Relaxed structures from a DFT study of Cu on Si's site at the C core of the basal 30° Shockley partial in SiC (P63mc)

They can include metastable forms and reference structures, such as a clean host or a free molecule. Learned potentials proposed many of the starting structures, and made any amorphous part.

The defect in the dipole's cell (C448CuSi447, charge -2, net moment 1 μB), relaxed in r2SCAN:
896
Lattice="19.1785 -20.1684 -0.681 18.2296 20.1684 0.7312 0 0 12.3107" pbc="T T T"
Si 20.815 -2.199 0.129
C 15.398 -0.327 0.077
C 17.269 -17.957 0.195
Si 20.845 -17.337 0.202
C 20.896 -5.353 0.24
Si 19.102 -4.728 0.224
C 19.051 -2.833 0.152
C 24.431 -2.8 0.184
Si 15.482 -2.214 0.181
Si 26.207 -2.138 0.196
C 15.552 -15.435 0.286
C 20.889 -15.443 0.255
Si 19.118 -14.811 0.263
C 19.141 -12.914 0.292
C 24.501 -12.923 0.321
Si 15.585 -12.288 0.324
Si 20.929 -12.293 0.294
C 15.592 -10.404 0.323
C 20.932 -10.398 0.304
Si 17.368 -9.771 0.301
Si 22.715 -9.764 0.326
C 12.032 -7.894 0.349
C 17.36 -7.879 0.281
C 22.705 -7.861 0.319
Si 15.579 -7.257 0.293
Si 20.917 -7.245 0.283
C 15.559 -5.374 0.263
Si 13.774 -4.747 0.299
Si 24.472 -4.697 0.278
C 13.737 -2.857 0.259
Si 10.217 -2.26 0.29
C 13.806 -12.905 0.362
C 10.257 -10.394 0.423
C 26.288 -10.4 0.39
Si 12.036 -9.773 0.371
Si 10.25 -7.281 0.408
Si 26.284 -7.213 0.395
C 10.247 -5.418 0.407
C 26.28 -5.299 0.36
Si 28.071 -9.769 0.456
C 28.066 -7.853 0.481
Si 8.477 -4.773 0.489
Si 29.895 -4.699 0.545
C 8.474 -2.912 0.529
C 31.673 -5.349 0.599
C 29.939 -2.801 0.605
Cu 8.726 0.24 0.642
C 3.215 -2.849 0.668
Si 5.004 -2.224 0.652
Si 31.754 -2.192 0.691
C 5.071 -0.335 0.76
C 31.879 -0.297 0.838
Si 3.337 0.307 0.783
Si 35.423 0.32 0.841
Si 30.143 0.344 0.911
C 3.429 2.2 0.885
C 30.202 2.242 1.026
Si 7.11 2.757 0.983
Si 33.742 2.845 0.963
C 7.089 4.692 1.015
Si 5.315 5.332 0.976
Si 7.114 7.857 1.049
C 8.896 2.244 1.101
Si 28.481 2.971 1.142
Si 10.692 5.296 1.137
Si 32.019 5.374 1.069
C 10.692 7.221 1.133
C 28.491 4.826 1.162
Si 26.71 5.42 1.239
C 26.709 7.295 1.229
Si 12.471 7.853 1.212
Si 28.488 7.905 1.17
C 12.466 9.758 1.22
Si 24.926 10.399 1.224
C 24.927 12.275 1.218
C 24.999 2.251 1.315
C 12.499 4.689 1.266
C 23.183 4.751 1.321
Si 16.074 5.349 1.33
Si 21.404 5.372 1.342
C 16.053 7.247 1.287
C 21.384 7.263 1.309
Si 17.827 7.876 1.306
Si 23.154 7.896 1.283
C 17.818 9.765 1.293
C 23.149 9.773 1.264
Si 14.248 10.39 1.264
Si 19.597 10.399 1.292
C 14.254 12.293 1.284
C 19.603 12.291 1.299
Si 12.473 12.923 1.251
Si 17.829 12.916 1.309
Si 23.158 12.907 1.268
C 17.852 14.804 1.341
C 23.17 14.78 1.3
Si 16.082 15.439 1.341
Si 21.413 15.431 1.337
Si 25.072 0.352 1.436
C 14.344 2.194 1.421
C 19.708 2.216 1.426
Si 12.517 2.784 1.356
Si 17.917 2.836 1.425
Si 23.223 2.864 1.37
C 17.867 4.727 1.359
C 16.13 17.334 1.402
Si 17.924 17.964 1.42
C 23.343 -0.298 1.524
Si 19.805 0.32 1.531
C 17.999 19.859 1.5
C 18.06 -0.321 1.569
Si 14.434 0.301 1.584
C 19.93 -17.959 1.726
Si 18.17 -17.33 1.743
C 16.391 -2.845 1.721
C 21.729 -2.823 1.691
Si 18.145 -2.209 1.678
Si 23.499 -2.182 1.687
C 12.647 -0.342 1.671
C 18.215 -15.439 1.796
Si 16.449 -14.806 1.825
Si 21.798 -14.817 1.804
C 21.818 -12.915 1.833
Si 18.253 -12.29 1.835
C 18.26 -10.401 1.839
Si 20.039 -9.769 1.839
C 14.692 -7.879 1.841
C 20.029 -7.872 1.824
Si 18.246 -7.252 1.813
C 18.223 -5.364 1.775
C 23.581 -5.334 1.819
Si 16.436 -4.736 1.784
Si 21.78 -4.718 1.773
C 27.206 -2.721 1.816
Si 12.808 -2.22 1.784
C 16.471 -12.913 1.854
Si 12.924 -12.274 1.911
Si 23.609 -12.296 1.856
C 12.927 -10.399 1.902
C 23.609 -10.395 1.873
Si 14.701 -9.769 1.863
Si 25.395 -9.761 1.918
C 25.387 -7.846 1.923
Si 12.908 -7.258 1.874
Si 23.597 -7.231 1.862
C 12.888 -5.375 1.854
Si 11.102 -4.737 1.921
Si 27.191 -4.655 1.905
C 11.051 -2.814 1.918
Si 9.364 -9.773 1.97
C 9.361 -7.902 1.954
Si 7.588 -7.272 2.016
Si 28.965 -7.224 2.037
C 7.594 -5.406 2.038
C 28.975 -5.316 2.053
Si 5.838 -4.744 2.102
Si 7.653 -2.203 2.111
Si 29.051 -2.16 2.145
Si 32.582 -4.722 2.162
C 5.866 -2.866 2.164
C 32.631 -2.824 2.229
Si 2.35 -2.208 2.219
Si 34.432 -2.201 2.269
C 7.716 -0.37 2.308
C 2.414 -0.314 2.3
Si 0.67 0.318 2.321
Si 6.021 0.281 2.308
Si 27.635 0.549 2.347
C 34.519 -0.306 2.368
Si 32.763 0.329 2.404
Si 4.355 2.817 2.443
C 29.273 -0.293 2.455
C 6.118 2.181 2.471
C 32.845 2.219 2.497
C 4.393 4.717 2.498
Si 9.773 2.763 2.64
Si 31.093 2.861 2.566
C 31.125 4.749 2.614
Si 8.007 5.311 2.573
C 8.008 7.231 2.596
C 27.62 2.368 2.705
C 9.806 4.69 2.669
Si 29.371 5.418 2.693
C 29.377 7.294 2.701
Si 9.794 7.849 2.663
C 9.788 9.761 2.686
Si 25.852 2.917 2.824
C 25.828 4.789 2.797
Si 13.391 5.33 2.805
Si 24.054 5.396 2.843
C 13.376 7.236 2.767
C 24.044 7.279 2.819
Si 15.153 7.866 2.814
Si 20.493 7.884 2.846
Si 25.818 7.903 2.775
C 15.145 9.761 2.809
C 20.486 9.768 2.829
C 25.815 9.774 2.755
Si 11.57 10.394 2.75
Si 16.926 10.395 2.83
Si 22.262 10.402 2.808
C 11.57 12.304 2.775
C 16.932 12.292 2.843
C 22.266 12.286 2.81
Si 15.154 12.916 2.832
Si 20.496 12.915 2.839
C 11.613 2.154 2.907
C 22.358 2.229 2.929
Si 15.236 2.823 2.948
C 15.192 4.716 2.87
C 20.528 4.735 2.893
Si 18.744 5.36 2.89
C 18.722 7.255 2.851
C 15.178 14.809 2.864
C 20.515 14.799 2.871
Si 18.751 15.437 2.889
C 18.792 17.329 2.949
C 26.054 -0.248 2.989
Si 22.445 0.334 3.044
C 17.04 2.207 2.973
Si 20.576 2.847 2.951
C 15.399 -0.332 3.118
C 20.7 -0.312 3.089
Si 17.143 0.311 3.08
C 19.049 -2.834 3.232
Si 15.482 -2.219 3.244
Si 20.812 -2.199 3.209
C 17.269 -17.956 3.272
Si 20.839 -17.333 3.279
C 20.886 -15.44 3.333
Si 19.116 -14.81 3.34
C 15.56 -5.374 3.337
C 20.895 -5.354 3.319
Si 19.101 -4.728 3.303
C 13.736 -2.863 3.312
C 24.448 -2.787 3.26
Si 26.235 -2.118 3.28
Si 11.763 0.267 3.273
C 15.553 -15.434 3.363
C 13.806 -12.904 3.439
C 19.14 -12.913 3.37
C 24.5 -12.921 3.399
Si 15.586 -12.287 3.4
Si 20.927 -12.291 3.372
C 15.592 -10.404 3.397
C 20.932 -10.398 3.382
Si 12.036 -9.772 3.446
Si 17.369 -9.771 3.377
Si 22.715 -9.765 3.405
C 12.032 -7.893 3.425
C 17.36 -7.879 3.357
C 22.705 -7.862 3.397
Si 15.579 -7.258 3.37
Si 20.917 -7.245 3.361
C 26.282 -5.298 3.436
Si 13.775 -4.75 3.37
Si 24.478 -4.69 3.355
C 10.257 -10.392 3.5
C 26.288 -10.399 3.469
Si 28.071 -9.768 3.534
Si 10.25 -7.279 3.474
Si 26.285 -7.212 3.472
C 10.246 -5.414 3.475
C 28.067 -7.852 3.558
Si 8.473 -4.778 3.571
Si 29.893 -4.7 3.628
C 8.469 -2.915 3.635
Si 10.214 -2.299 3.573
C 31.672 -5.349 3.677
C 3.214 -2.846 3.742
C 29.935 -2.802 3.695
Si 4.998 -2.212 3.719
Si 31.748 -2.187 3.776
C 5.045 -0.322 3.821
Si 8.56 0.265 3.829
C 31.859 -0.293 3.935
Si 3.318 0.313 3.852
Si 35.424 0.321 3.919
Si 30.102 0.352 4.006
C 3.421 2.206 3.96
Si 7.041 2.799 4.038
Si 33.741 2.846 4.04
C 8.816 2.151 4.116
C 30.205 2.24 4.11
C 7.083 4.701 4.091
Si 5.304 5.34 4.052
Si 32.02 5.375 4.146
Si 7.114 7.859 4.126
C 10.201 -0.495 4.155
Si 28.475 2.927 4.228
C 28.486 4.801 4.244
Si 10.702 5.314 4.216
C 10.696 7.23 4.218
Si 28.487 7.907 4.247
C 12.507 4.698 4.34
Si 26.713 5.415 4.317
C 26.71 7.292 4.307
Si 12.474 7.857 4.292
C 12.468 9.76 4.299
C 23.15 9.773 4.341
Si 14.249 10.392 4.342
Si 24.926 10.401 4.301
C 24.928 12.278 4.294
Si 12.472 12.924 4.329
Si 23.159 12.911 4.343
C 24.999 2.26 4.389
Si 12.534 2.799 4.426
Si 23.224 2.865 4.445
C 17.866 4.725 4.436
C 23.183 4.752 4.398
Si 16.074 5.348 4.407
Si 21.404 5.373 4.419
C 16.053 7.247 4.364
C 21.384 7.263 4.386
Si 17.827 7.876 4.383
Si 23.154 7.896 4.36
C 17.818 9.765 4.371
Si 19.597 10.399 4.37
C 14.254 12.294 4.362
C 19.603 12.291 4.377
Si 17.828 12.916 4.387
C 17.852 14.804 4.419
C 23.172 14.789 4.372
Si 16.082 15.439 4.418
Si 21.412 15.434 4.412
Si 25.112 0.369 4.496
C 14.362 2.195 4.495
C 19.706 2.215 4.505
Si 17.914 2.834 4.503
C 16.131 17.334 4.48
Si 17.924 17.964 4.498
C 18.042 -0.32 4.647
C 23.364 -0.289 4.585
Si 14.527 0.299 4.649
Si 19.795 0.319 4.609
C 17.999 19.859 4.579
C 12.84 -0.363 4.728
C 19.93 -17.959 4.805
Si 18.169 -17.33 4.821
Si 21.782 -4.717 4.849
C 16.382 -2.842 4.797
C 21.734 -2.82 4.766
Si 18.139 -2.208 4.755
Si 23.504 -2.175 4.759
C 18.215 -15.439 4.874
Si 16.448 -14.805 4.903
Si 21.793 -14.814 4.882
C 16.47 -12.912 4.932
C 21.817 -12.913 4.911
Si 18.253 -12.29 4.913
Si 23.609 -12.297 4.935
C 18.259 -10.401 4.917
Si 14.706 -9.775 4.941
Si 20.039 -9.769 4.917
C 14.704 -7.894 4.919
C 20.028 -7.872 4.902
Si 18.244 -7.252 4.891
Si 23.597 -7.231 4.939
C 12.925 -5.418 4.931
C 18.221 -5.364 4.853
C 23.582 -5.334 4.893
Si 16.432 -4.735 4.861
C 27.197 -2.731 4.897
Si 12.864 -2.254 4.861
Si 12.924 -12.274 4.988
C 12.928 -10.398 4.979
C 23.61 -10.395 4.952
Si 9.365 -9.769 5.047
Si 25.395 -9.761 4.997
C 9.364 -7.893 5.03
C 25.388 -7.846 5.001
Si 12.927 -7.282 4.952
Si 11.148 -4.83 5
Si 27.188 -4.658 4.983
C 11.163 -3.004 4.995
Si 7.587 -7.274 5.093
Si 28.965 -7.225 5.115
C 7.588 -5.407 5.116
C 28.973 -5.32 5.132
Si 5.829 -4.749 5.179
Si 32.583 -4.723 5.239
C 5.841 -2.868 5.242
Si 7.604 -2.237 5.189
Si 29.022 -2.148 5.224
C 32.635 -2.827 5.305
Si 2.354 -2.206 5.297
Si 34.434 -2.201 5.345
C 7.613 -0.35 5.323
C 2.422 -0.312 5.385
C 34.525 -0.306 5.444
Si 0.671 0.318 5.403
Si 5.926 0.3 5.381
C 29.161 -0.263 5.516
Si 32.774 0.331 5.473
C 6.099 2.191 5.544
Si 4.337 2.828 5.521
C 32.848 2.221 5.575
Si 31.097 2.863 5.641
C 4.388 4.722 5.576
Si 8.006 5.307 5.649
Si 9.792 2.737 5.698
C 9.801 4.66 5.72
C 31.127 4.751 5.691
C 8.01 7.226 5.672
Si 9.795 7.852 5.743
C 27.591 2.371 5.778
Si 29.372 5.42 5.762
C 13.377 7.234 5.846
C 29.378 7.295 5.775
C 9.787 9.762 5.765
C 25.816 9.776 5.832
Si 11.57 10.394 5.828
C 10.241 -0.514 5.894
Si 25.837 2.928 5.899
C 25.822 4.796 5.876
Si 13.393 5.327 5.886
Si 24.051 5.4 5.921
C 18.722 7.255 5.928
C 24.042 7.282 5.897
Si 15.154 7.866 5.892
Si 20.494 7.884 5.923
Si 25.818 7.904 5.851
C 15.145 9.761 5.887
C 20.486 9.769 5.907
Si 16.926 10.394 5.908
Si 22.263 10.403 5.885
C 11.569 12.303 5.853
C 16.932 12.291 5.921
C 22.267 12.289 5.886
Si 15.154 12.916 5.91
Si 20.497 12.917 5.916
C 15.178 14.808 5.942
C 20.516 14.801 5.948
C 25.947 -0.285 6.045
C 11.642 2.158 5.958
C 22.362 2.229 6.005
Si 15.235 2.823 6.029
Si 20.579 2.846 6.027
C 15.193 4.715 5.951
C 20.53 4.735 5.969
Si 18.746 5.36 5.967
Si 18.751 15.437 5.967
C 18.794 17.331 6.027
Si 22.457 0.335 6.111
Si 27.59 0.553 6.141
C 17.04 2.207 6.055
C 15.399 -0.329 6.227
C 20.709 -0.312 6.161
Si 11.866 0.265 6.185
Si 17.144 0.311 6.177
C 19.051 -2.834 6.306
C 24.431 -2.8 6.339
Si 15.487 -2.217 6.335
Si 20.815 -2.2 6.284
C 17.268 -17.956 6.352
Si 20.84 -17.335 6.359
C 15.552 -15.435 6.442
C 20.888 -15.442 6.411
Si 19.117 -14.81 6.419
C 19.141 -12.913 6.448
C 17.361 -7.88 6.437
Si 15.58 -7.259 6.448
Si 20.917 -7.245 6.439
C 15.562 -5.376 6.418
C 20.896 -5.353 6.395
Si 19.102 -4.728 6.379
Si 24.472 -4.697 6.433
C 13.743 -2.864 6.41
Si 26.207 -2.138 6.352
C 13.806 -12.905 6.517
C 24.503 -12.927 6.476
Si 15.585 -12.288 6.479
Si 20.928 -12.292 6.451
C 15.592 -10.404 6.477
C 20.932 -10.398 6.46
C 26.288 -10.402 6.546
Si 12.036 -9.774 6.526
Si 17.369 -9.772 6.456
Si 22.715 -9.765 6.483
C 12.033 -7.895 6.504
C 22.705 -7.861 6.474
C 26.28 -5.298 6.515
Si 13.778 -4.754 6.453
Si 10.246 -2.318 6.473
C 10.257 -10.394 6.577
Si 28.07 -9.767 6.613
C 28.066 -7.852 6.636
Si 10.251 -7.284 6.562
Si 26.284 -7.212 6.551
C 10.248 -5.419 6.561
Si 8.477 -4.781 6.641
Si 29.895 -4.699 6.701
C 8.485 -2.91 6.68
C 31.672 -5.349 6.754
C 3.217 -2.845 6.823
C 29.939 -2.801 6.76
Si 5.002 -2.218 6.808
Si 31.753 -2.192 6.847
Si 8.661 0.245 6.76
C 5.068 -0.328 6.92
Si 3.326 0.31 6.944
C 31.879 -0.297 6.994
Si 35.42 0.321 6.998
C 3.424 2.202 7.041
Si 30.142 0.344 7.066
Si 7.055 2.779 7.112
Si 33.741 2.845 7.119
Si 5.309 5.332 7.13
C 8.853 2.116 7.166
C 30.202 2.242 7.181
C 7.093 4.685 7.166
Si 32.018 5.374 7.224
Si 7.115 7.856 7.205
Si 28.48 2.971 7.297
C 28.491 4.826 7.317
Si 10.696 5.292 7.292
C 10.692 7.215 7.29
Si 28.488 7.904 7.324
C 12.501 4.687 7.419
Si 26.71 5.42 7.394
C 16.055 7.248 7.442
C 26.709 7.295 7.385
Si 12.472 7.852 7.368
Si 23.154 7.896 7.438
C 12.465 9.757 7.376
C 17.819 9.765 7.449
C 23.149 9.773 7.419
Si 14.248 10.39 7.42
Si 19.597 10.399 7.447
Si 24.926 10.399 7.378
C 14.253 12.292 7.44
C 24.927 12.276 7.371
Si 12.472 12.923 7.407
Si 23.159 12.911 7.421
C 24.999 2.251 7.47
Si 12.522 2.785 7.511
Si 23.223 2.864 7.526
C 17.868 4.727 7.513
C 23.183 4.751 7.476
Si 16.077 5.349 7.485
Si 21.404 5.372 7.497
C 21.384 7.263 7.464
Si 17.828 7.876 7.461
C 19.603 12.291 7.454
Si 17.828 12.916 7.465
C 17.851 14.804 7.496
C 23.173 14.79 7.452
Si 16.082 15.439 7.496
Si 21.412 15.433 7.492
Si 25.073 0.352 7.591
C 14.347 2.191 7.575
C 19.71 2.215 7.581
Si 17.919 2.837 7.58
C 16.129 17.334 7.558
Si 17.922 17.964 7.576
C 18.064 -0.321 7.721
C 23.343 -0.298 7.68
Si 14.455 0.297 7.741
Si 19.807 0.32 7.685
C 17.995 19.859 7.658
C 21.729 -2.823 7.846
Si 18.147 -2.209 7.833
Si 23.499 -2.182 7.842
C 12.679 -0.354 7.821
C 19.931 -17.959 7.884
Si 18.171 -17.33 7.899
C 18.225 -5.365 7.93
Si 16.438 -4.737 7.939
Si 21.78 -4.718 7.928
C 16.394 -2.846 7.875
Si 12.827 -2.236 7.942
C 18.216 -15.44 7.952
Si 16.449 -14.806 7.98
Si 21.8 -14.82 7.96
C 16.471 -12.913 8.009
C 21.82 -12.917 7.988
Si 18.254 -12.291 7.991
Si 23.611 -12.299 8.013
C 18.26 -10.402 7.995
C 23.61 -10.397 8.029
Si 14.702 -9.771 8.019
Si 20.039 -9.769 7.995
C 14.695 -7.883 7.996
C 20.03 -7.872 7.979
Si 12.913 -7.266 8.031
Si 18.246 -7.252 7.969
Si 23.597 -7.232 8.018
C 12.897 -5.385 8.01
C 23.581 -5.334 7.974
C 27.206 -2.721 7.972
Si 12.924 -12.275 8.066
C 12.928 -10.4 8.057
Si 9.364 -9.776 8.124
Si 25.395 -9.763 8.075
C 9.361 -7.905 8.107
C 25.387 -7.847 8.079
Si 11.113 -4.763 8.081
Si 27.19 -4.655 8.06
C 11.075 -2.851 8.073
Si 7.588 -7.278 8.169
Si 28.965 -7.224 8.193
C 7.596 -5.411 8.189
C 28.975 -5.316 8.209
Si 5.84 -4.749 8.258
Si 32.582 -4.722 8.317
C 5.875 -2.861 8.319
Si 7.671 -2.255 8.27
Si 29.051 -2.16 8.3
C 32.63 -2.825 8.385
Si 2.35 -2.207 8.375
Si 34.432 -2.201 8.424
C 7.832 -0.37 8.351
C 2.414 -0.314 8.458
C 34.517 -0.306 8.525
Si 0.668 0.318 8.478
Si 6.038 0.276 8.454
Si 27.635 0.549 8.503
C 29.273 -0.293 8.611
Si 32.762 0.329 8.56
C 6.131 2.17 8.62
Si 4.356 2.811 8.6
C 32.844 2.219 8.653
Si 31.093 2.861 8.722
C 4.398 4.71 8.653
Si 8.005 5.299 8.732
C 8.01 7.221 8.75
Si 9.78 2.713 8.804
C 9.796 4.643 8.797
C 31.125 4.749 8.769
Si 29.371 5.418 8.848
Si 9.794 7.847 8.818
C 9.787 9.758 8.841
C 27.62 2.368 8.86
C 13.378 7.234 8.921
C 29.377 7.294 8.856
Si 25.818 7.903 8.93
C 25.815 9.773 8.91
Si 11.569 10.392 8.906
C 11.569 12.303 8.931
C 11.619 2.136 9.049
Si 25.852 2.917 8.979
C 15.195 4.716 9.023
C 20.529 4.735 9.048
C 25.828 4.789 8.952
Si 13.393 5.328 8.961
Si 18.745 5.36 9.045
Si 24.054 5.396 8.999
C 18.722 7.255 9.006
C 24.043 7.279 8.975
Si 15.154 7.865 8.969
Si 20.493 7.884 9.001
C 15.145 9.76 8.965
C 20.486 9.768 8.984
Si 16.925 10.394 8.986
Si 22.262 10.402 8.962
C 16.932 12.291 8.999
C 22.266 12.286 8.962
Si 15.153 12.916 8.988
Si 20.496 12.916 8.993
C 15.177 14.808 9.02
C 20.515 14.8 9.025
Si 18.751 15.437 9.044
C 26.054 -0.248 9.145
C 17.044 2.207 9.127
C 22.358 2.229 9.084
Si 15.239 2.824 9.103
Si 20.577 2.847 9.106
C 18.792 17.329 9.103
C 20.7 -0.312 9.244
Si 17.153 0.311 9.235
Si 22.445 0.334 9.199
C 15.416 -0.332 9.271
C 17.269 -17.957 9.428
Si 20.847 -17.338 9.436
C 19.049 -2.834 9.388
C 24.447 -2.787 9.415
Si 15.487 -2.219 9.401
Si 20.812 -2.199 9.364
Si 26.235 -2.118 9.435
Si 11.807 0.246 9.415
C 15.553 -15.435 9.519
C 20.891 -15.444 9.488
Si 19.119 -14.812 9.496
C 19.142 -12.915 9.525
Si 20.929 -12.294 9.528
C 20.932 -10.399 9.537
Si 17.369 -9.772 9.533
C 17.362 -7.88 9.513
Si 15.581 -7.259 9.526
Si 20.917 -7.245 9.517
C 15.563 -5.376 9.493
C 20.895 -5.354 9.474
Si 13.778 -4.754 9.528
Si 19.101 -4.728 9.459
Si 24.478 -4.691 9.51
C 13.744 -2.867 9.471
C 13.807 -12.905 9.595
C 24.502 -12.927 9.555
Si 15.586 -12.288 9.555
C 15.593 -10.405 9.552
C 26.288 -10.403 9.623
Si 12.037 -9.775 9.602
Si 22.715 -9.766 9.56
C 12.035 -7.898 9.581
C 22.704 -7.862 9.552
Si 10.252 -7.29 9.631
Si 26.285 -7.213 9.627
C 10.25 -5.431 9.631
C 26.282 -5.299 9.591
C 10.257 -10.393 9.656
Si 28.071 -9.77 9.69
C 28.066 -7.853 9.713
Si 8.479 -4.799 9.727
Si 10.235 -2.332 9.714
C 31.672 -5.349 9.832
Si 29.893 -4.7 9.783
C 8.483 -2.946 9.78
C 3.217 -2.847 9.893
C 29.935 -2.803 9.85
Si 5.005 -2.22 9.882
Si 31.748 -2.187 9.932
C 5.077 -0.33 9.962
Si 8.61 0.229 10.034
Si 3.338 0.308 10.001
C 31.858 -0.293 10.09
Si 35.424 0.321 10.075
C 3.434 2.2 10.118
C 10.26 -0.53 10.234
Si 30.102 0.352 10.162
Si 7.056 2.779 10.208
Si 33.742 2.845 10.196
C 7.09 4.687 10.247
Si 5.311 5.331 10.211
C 8.825 2.122 10.273
C 30.204 2.24 10.265
Si 32.02 5.374 10.302
Si 7.115 7.854 10.284
Si 28.475 2.927 10.384
C 28.486 4.801 10.399
Si 10.697 5.293 10.369
C 10.694 7.217 10.362
Si 12.472 7.851 10.444
Si 28.487 7.906 10.403
C 24.928 12.276 10.449
C 24.999 2.26 10.544
C 12.507 4.691 10.489
Si 26.712 5.414 10.473
C 16.053 7.246 10.52
C 21.384 7.263 10.542
C 26.71 7.292 10.462
Si 17.827 7.875 10.539
Si 23.154 7.896 10.515
C 12.466 9.756 10.453
C 17.818 9.765 10.526
C 23.149 9.773 10.496
Si 14.248 10.39 10.498
Si 19.597 10.399 10.525
Si 24.927 10.399 10.456
C 14.253 12.292 10.517
C 19.603 12.291 10.532
Si 12.472 12.923 10.484
Si 17.829 12.915 10.542
Si 23.159 12.908 10.496
C 23.171 14.783 10.524
C 14.366 2.196 10.646
Si 12.533 2.793 10.584
Si 23.224 2.865 10.601
C 17.866 4.725 10.592
C 23.183 4.752 10.553
Si 16.074 5.347 10.563
Si 21.404 5.372 10.574
C 17.852 14.804 10.574
Si 16.083 15.438 10.574
Si 21.413 15.432 10.567
C 16.131 17.333 10.635
C 23.363 -0.289 10.74
Si 25.112 0.369 10.652
C 19.706 2.215 10.66
Si 17.915 2.835 10.659
Si 17.924 17.964 10.653
C 18 19.858 10.735
C 18.044 -0.319 10.805
Si 14.543 0.302 10.802
Si 19.796 0.32 10.766
C 21.733 -2.82 10.922
Si 18.139 -2.208 10.912
Si 23.504 -2.175 10.915
C 12.87 -0.358 10.874
C 19.935 -17.961 10.96
Si 18.173 -17.332 10.976
C 18.217 -15.44 11.03
Si 21.8 -14.82 11.038
Si 18.244 -7.252 11.047
C 18.221 -5.364 11.009
C 23.582 -5.335 11.049
Si 16.432 -4.735 11.018
Si 21.782 -4.717 11.005
C 16.382 -2.841 10.956
Si 12.859 -2.25 11.017
Si 16.449 -14.806 11.058
C 16.471 -12.913 11.087
C 21.819 -12.917 11.066
Si 12.925 -12.274 11.144
Si 18.253 -12.291 11.068
Si 23.61 -12.299 11.091
C 12.929 -10.399 11.135
C 18.259 -10.402 11.072
C 23.61 -10.396 11.106
Si 14.707 -9.776 11.097
Si 20.039 -9.769 11.072
C 14.706 -7.895 11.074
C 20.028 -7.872 11.057
Si 12.928 -7.284 11.108
Si 23.597 -7.232 11.094
C 12.928 -5.422 11.088
Si 27.188 -4.659 11.138
C 11.165 -3.02 11.147
C 27.197 -2.731 11.053
Si 9.365 -9.771 11.204
Si 25.395 -9.762 11.152
C 9.365 -7.897 11.188
C 25.388 -7.846 11.156
Si 11.149 -4.836 11.158
Si 7.588 -7.277 11.251
Si 28.965 -7.226 11.27
C 7.589 -5.415 11.272
C 28.973 -5.32 11.287
Si 5.825 -4.763 11.336
Si 7.598 -2.269 11.334
Si 32.584 -4.723 11.394
C 5.831 -2.897 11.397
Si 29.022 -2.148 11.379
C 7.606 -0.457 11.376
C 32.636 -2.827 11.46
Si 2.358 -2.209 11.452
Si 34.435 -2.201 11.5
C 2.433 -0.315 11.532
C 34.525 -0.306 11.599
Si 0.679 0.316 11.554
Si 5.987 0.274 11.553
Si 32.775 0.33 11.628
C 29.161 -0.263 11.672
C 6.128 2.172 11.711
C 32.848 2.22 11.73
Si 4.364 2.814 11.684
C 4.396 4.713 11.733
Si 31.097 2.863 11.796
C 31.127 4.751 11.846
Si 8.013 5.297 11.813
C 8.01 7.223 11.828
C 10.293 -0.526 11.878
C 27.591 2.371 11.934
Si 9.789 2.696 11.911
C 9.807 4.658 11.869
Si 29.372 5.42 11.917
C 29.378 7.295 11.93
Si 9.794 7.845 11.894
C 9.788 9.758 11.918
C 25.822 4.796 12.031
Si 13.388 5.323 12.042
C 13.375 7.232 12
Si 15.151 7.864 12.047
Si 25.818 7.904 12.007
C 15.144 9.76 12.042
C 25.816 9.775 11.988
Si 11.569 10.392 11.983
Si 22.263 10.402 12.04
C 11.569 12.302 12.008
C 22.268 12.287 12.041
C 11.654 2.16 12.112
Si 25.837 2.928 12.054
C 15.191 4.715 12.106
C 20.529 4.735 12.125
Si 18.745 5.36 12.123
Si 24.051 5.4 12.076
C 18.722 7.255 12.084
C 24.042 7.282 12.052
Si 20.493 7.884 12.079
C 20.486 9.768 12.062
Si 16.925 10.394 12.063
C 16.932 12.291 12.076
Si 15.154 12.915 12.066
Si 20.497 12.916 12.071
C 15.179 14.807 12.097
C 20.517 14.8 12.103
Si 18.753 15.437 12.122
C 25.947 -0.285 12.201
C 17.039 2.208 12.21
C 22.361 2.229 12.161
Si 15.233 2.823 12.185
Si 20.578 2.846 12.183
C 18.796 17.33 12.181
C 20.708 -0.312 12.318
Si 11.848 0.269 12.316
Si 17.142 0.312 12.336
Si 22.456 0.335 12.267
Si 27.589 0.553 12.298
